Relaxed surfaces of Rh2O3 (Pbcn)

Miller indices refer to the conventional cell with roughly a = 7.3 Å, b = 5.2 Å, c = 5.4 Å. A slab's termination, or an adsorbate's site, needn't be the most stable one. Unless it was free, the lattice is the bulk crystal's, which may come from another functional.

A (100) slab (24 O and 16 Rh atoms), relaxed in r2SCAN:
40
Lattice="5.1825 0 0 0 5.3895 0 0 0 27.4358" pbc="T T F"
O 2.054 0.651 7.208
O 3.128 3.346 7.208
Rh 1.376 2.483 7.546
Rh 3.807 5.178 7.546
O 4.917 1.332 8.214
O 0.265 4.027 8.214
Rh 1.272 0.165 9.02
Rh 3.91 2.86 9.02
O 2.035 2.11 9.382
O 3.148 4.805 9.382
O 4.647 2.078 10.801
O 0.536 4.772 10.801
Rh 3.894 0.172 11.13
Rh 1.289 2.867 11.13
O 2.326 1.35 11.897
O 2.856 4.045 11.897
Rh 3.89 2.528 12.67
Rh 1.292 5.222 12.67
O 4.628 0.604 13.004
O 0.554 3.299 13.004
O 2.037 0.604 14.432
O 3.146 3.299 14.432
Rh 1.299 2.528 14.766
Rh 3.883 5.222 14.766
O 4.918 1.35 15.539
O 0.265 4.045 15.539
Rh 1.303 0.172 16.306
Rh 3.88 2.867 16.306
O 2.055 2.078 16.635
O 3.127 4.772 16.635
O 4.626 2.11 18.054
O 0.557 4.805 18.054
Rh 3.863 0.165 18.416
Rh 1.319 2.86 18.416
O 2.326 1.332 19.222
O 2.857 4.027 19.222
Rh 3.967 2.483 19.89
Rh 1.215 5.178 19.89
O 4.646 0.651 20.228
O 0.537 3.346 20.228

A (001) slab (24 O and 16 Rh atoms), relaxed in r2SCAN:
40
Lattice="5.1825 0 0 0 7.2655 0 0 0 25.119" pbc="T T F"
O 2.258 3.361 7.33
O 4.661 4.738 7.943
O 2.05 6.162 7.993
Rh 3.85 2.922 8.344
Rh 1.254 0.727 8.463
Rh 1.293 4.392 8.644
Rh 3.888 6.437 8.656
O 3.155 1.122 9.07
O 0.536 2.519 9.173
O 2.883 3.681 9.873
O 0.247 7.209 9.857
O 0.559 4.766 10.624
O 3.161 6.207 10.633
Rh 3.89 0.804 11.025
Rh 1.308 2.896 11.041
Rh 3.911 4.446 11.388
Rh 1.302 6.511 11.387
O 2.048 1.138 11.803
O 4.646 2.573 11.81
O 4.924 0.036 12.546
O 2.333 3.669 12.573
O 4.639 4.771 13.316
O 2.055 6.206 13.309
Rh 1.32 0.813 13.731
Rh 3.894 2.878 13.732
Rh 1.299 4.437 14.094
Rh 3.9 6.529 14.078
O 3.15 1.133 14.495
O 0.57 2.574 14.486
O 0.291 0.049 15.246
O 2.838 3.576 15.262
O 3.127 6.151 15.946
O 0.564 4.755 16.049
Rh 3.884 0.759 16.475
Rh 1.297 2.805 16.463
Rh 3.845 4.36 16.656
Rh 1.259 6.555 16.775
O 4.641 2.53 17.126
O 2.069 1.105 17.176
O 4.85 6.994 17.789

A (102) slab (60 O and 40 Rh atoms), relaxed in r2SCAN:
100
Lattice="5.1825 0 0 0 15.4983 0 0 0 26.9728" pbc="T T F"
O 0.549 2.165 7.232
Rh 1.369 4.143 7.625
Rh 3.986 12.196 7.647
O 4.687 4.46 8.008
Rh 4.005 2.585 8.072
O 0.626 12.158 8.105
Rh 1.213 10.258 8.159
O 3.2 0.739 8.284
O 2.261 5.748 8.341
O 2.048 8.442 8.326
O 2.913 13.581 8.41
O 4.685 7.135 8.694
O 3.104 10.868 8.707
O 0.539 14.905 8.713
Rh 1.387 1.242 8.89
O 2.23 3.073 8.907
Rh 3.887 8.933 8.876
Rh 1.303 7.012 9.518
Rh 3.901 5.498 9.569
Rh 3.922 14.837 9.556
Rh 1.33 13.272 9.656
O 4.936 2.358 9.77
O 0.214 10.053 9.761
Rh 1.315 3.482 10.633
O 0.545 5.395 10.579
Rh 3.87 11.257 10.582
O 4.659 13.176 10.608
O 3.138 9.358 10.827
O 2.04 1.558 10.884
O 2.886 6.687 10.873
O 2.317 14.473 10.934
O 2.023 11.848 11.13
O 3.162 4.079 11.157
O 0.571 7.98 11.248
O 4.633 0.246 11.294
Rh 3.884 2.161 11.433
Rh 1.293 9.905 11.411
Rh 1.29 0.179 12.146
Rh 3.899 7.935 12.076
O 4.919 11.054 12.243
O 0.241 3.302 12.26
Rh 1.301 6.378 12.278
Rh 3.889 14.135 12.317
Rh 3.887 4.428 13.05
O 4.641 6.342 13.132
Rh 1.296 12.179 13.058
O 0.538 14.084 13.192
O 3.154 2.508 13.337
O 2.04 10.262 13.31
O 2.328 7.627 13.458
O 2.855 15.368 13.514
O 2.029 4.989 13.636
O 3.143 12.733 13.663
O 0.541 1.155 13.841
O 4.645 8.911 13.781
Rh 1.295 3.069 13.923
Rh 3.887 10.816 13.915
Rh 3.882 1.119 14.695
O 4.942 4.195 14.713
Rh 1.294 8.86 14.656
O 0.263 11.941 14.729
Rh 3.892 7.317 14.827
Rh 1.284 15.06 14.897
Rh 1.299 5.336 15.54
Rh 3.89 13.09 15.562
O 0.55 7.251 15.678
O 4.611 15.015 15.725
O 2.02 3.417 15.816
O 3.159 11.147 15.843
O 2.866 8.522 16.039
O 2.296 0.809 16.1
O 3.142 5.939 16.089
O 2.044 13.637 16.146
Rh 3.868 4.014 16.34
O 4.638 2.102 16.394
O 0.523 9.819 16.365
Rh 1.313 11.738 16.39
O 0.246 5.139 17.203
O 4.969 12.942 17.212
Rh 3.852 9.723 17.317
Rh 1.281 1.999 17.404
Rh 1.26 8.158 17.417
Rh 3.88 0.485 17.454
O 2.952 4.424 18.066
Rh 3.796 6.255 18.083
Rh 1.296 14.062 18.096
O 0.498 0.362 18.279
O 4.643 8.09 18.259
O 2.079 12.127 18.266
O 2.922 1.749 18.632
O 2.27 9.414 18.563
O 3.135 14.553 18.646
O 1.983 6.758 18.689
Rh 3.969 12.737 18.814
Rh 1.177 4.912 18.9
O 4.556 10.837 18.868
O 0.496 3.037 18.965
Rh 3.813 3.354 19.348
Rh 1.196 10.799 19.326
O 4.633 5.332 19.741

A (211) slab (48 O and 32 Rh atoms), relaxed in r2SCAN:
80
Lattice="7.477 0 0 -0.2927 10.4215 0 0 0 24.6452" pbc="T T F"
O 2.005 1.401 7.271
O 3.978 6.228 7.472
O 6.571 2.901 7.73
O 1.258 4.426 7.665
O 4.676 0.637 7.896
O 0.581 9.434 7.946
Rh 2.45 10.357 8.202
Rh 6.245 10.192 8.276
Rh 4.759 2.525 8.437
Rh 0.999 2.558 8.39
Rh 6.789 4.773 8.433
Rh 3.07 4.855 8.403
Rh 4.705 7.606 8.53
Rh 1.034 7.67 8.657
O 6.665 6.822 8.844
O 2.934 8.43 8.903
O 2.798 2.9 9.181
O 4.94 4.462 9.234
O 0.207 1.016 9.506
O 1.9 6.083 9.659
O 5.493 9.12 9.719
O 0.142 3.739 9.952
O 2.903 0.249 10.222
O 5.018 1.887 10.262
O 0.804 8.355 10.514
O 4.542 6.776 10.557
Rh 2.744 7.551 10.837
Rh 6.437 7.56 10.802
Rh 3.098 2.171 10.997
Rh 6.844 2.178 10.996
Rh 0.776 10.344 11.03
Rh 4.503 10.34 11.026
Rh 1.164 4.98 11.186
Rh 4.916 4.96 11.212
O 3.067 4.167 11.506
O 6.836 5.739 11.532
O 6.608 0.247 11.796
O 1.267 1.823 11.802
O 3.8 8.788 12.098
O 5.77 3.394 12.272
O 1.999 6.446 12.373
O 3.97 1.051 12.547
O 6.503 8.017 12.843
O 1.161 9.592 12.85
O 0.934 4.101 13.113
O 4.703 5.673 13.139
Rh 2.853 4.88 13.433
Rh 6.605 4.859 13.459
Rh 0.925 7.662 13.649
Rh 4.671 7.668 13.648
Rh 2.973 9.921 13.619
Rh 6.701 9.917 13.615
Rh 1.332 2.28 13.843
Rh 5.026 2.289 13.808
O 6.966 1.485 14.131
O 3.227 3.064 14.088
O 2.752 7.953 14.383
O 4.866 9.591 14.423
O 0.15 6.1 14.693
O 2.277 0.72 14.926
O 5.869 3.756 14.986
O 0.086 8.824 15.14
O 2.829 5.377 15.412
O 4.971 6.94 15.464
O 4.836 1.41 15.742
O 1.105 3.018 15.801
Rh 6.735 2.17 15.988
Rh 3.064 2.234 16.116
Rh 4.699 4.985 16.242
Rh 0.98 5.066 16.212
Rh 3.01 7.315 16.208
Rh 6.771 7.282 16.255
Rh 5.027 9.904 16.443
Rh 1.232 10.069 16.37
O 7.188 0.406 16.699
O 3.093 9.203 16.749
O 1.199 6.938 16.915
O 6.512 5.414 16.981
O 3.791 3.611 17.173
O 5.765 8.439 17.374
